Relaxed crystal structures

ZrNI (P-3m1), relaxed in r2SCAN+rVV10:
{"group": "P-3m1", "cell": {"a": 3.723, "c": 11.003}, "sites": [["Zr", "2d", "1/3", "2/3", 0.1156], ["N", "2d", "1/3", "2/3", 0.9211], ["I", "2c", 0, 0, 0.316]]}

Zr3N2S2Cl2 (P-3m1), relaxed in r2SCAN+rVV10:
{"group": "P-3m1", "cell": {"a": 3.628, "c": 15.252}, "sites": [["Zr", "2d", "1/3", "2/3", 0.0852], ["N", "2d", "1/3", "2/3", 0.944], ["Cl", "2c", 0, 0, 0.2027], ["Zr", "1b", 0, 0, 0.5], ["S", "2d", "1/3", "2/3", 0.5959]]}

Zr3N2Se2I2 (P-3m1), relaxed in r2SCAN+rVV10:
{"group": "P-3m1", "cell": {"a": 3.743, "c": 16.865}, "sites": [["Zr", "2d", "1/3", "2/3", 0.0751], ["N", "2d", "1/3", "2/3", 0.9487], ["I", "2c", 0, 0, 0.2053], ["Zr", "1b", 0, 0, 0.5], ["Se", "2d", "1/3", "2/3", 0.5942]]}

HfZr2Se4S2 (P-3m1), relaxed in r2SCAN+rVV10:
{"group": "P-3m1", "cell": {"a": 3.734, "c": 18.263}, "sites": [["Hf", "1a", 0, 0, 0], ["Zr", "2c", 0, 0, 0.3296], ["S", "2d", "1/3", "2/3", 0.0762], ["Se", "2d", "1/3", "2/3", 0.4168], ["Se", "2d", "1/3", "2/3", 0.7576]]}

HfZr2Se2S4 (P-3m1), relaxed in r2SCAN+rVV10:
{"group": "P-3m1", "cell": {"a": 3.7, "c": 17.928}, "sites": [["Hf", "1a", 0, 0, 0], ["Zr", "2c", 0, 0, 0.3371], ["Se", "2d", "1/3", "2/3", 0.0881], ["S", "2d", "1/3", "2/3", 0.4169], ["S", "2d", "1/3", "2/3", 0.7427]]}

HfZr2Se4S2 (C2/m), relaxed in r2SCAN+rVV10:
{"group": "C2/m", "cell": {"a": 19.413, "b": 3.733, "c": 6.114, "beta": 89.36}, "sites": [["Hf", "2a", 0, 0, 0], ["Zr", "4i", 0.3352, 0, -0.001], ["Se", "4i", 0.1082, 0, 0.2639], ["S", "4i", 0.4447, 0, 0.228], ["Se", "4i", 0.7778, 0, 0.2564]]}

HfZr2Se4S2 (P3m1), relaxed in r2SCAN+rVV10:
{"group": "P3m1", "cell": {"a": 3.736, "c": 18.265}, "sites": [["Zr", "1a", 0, 0, 0], ["Zr", "1a", 0, 0, 0.3283], ["Hf", "1a", 0, 0, 0.6579], ["Se", "1b", "1/3", "2/3", 0.0872], ["Se", "1b", "1/3", "2/3", 0.4168], ["Se", "1b", "1/3", "2/3", 0.7449], ["S", "1c", "2/3", "1/3", 0.2524], ["S", "1c", "2/3", "1/3", 0.5832], ["Se", "1c", "2/3", "1/3", 0.9129]]}
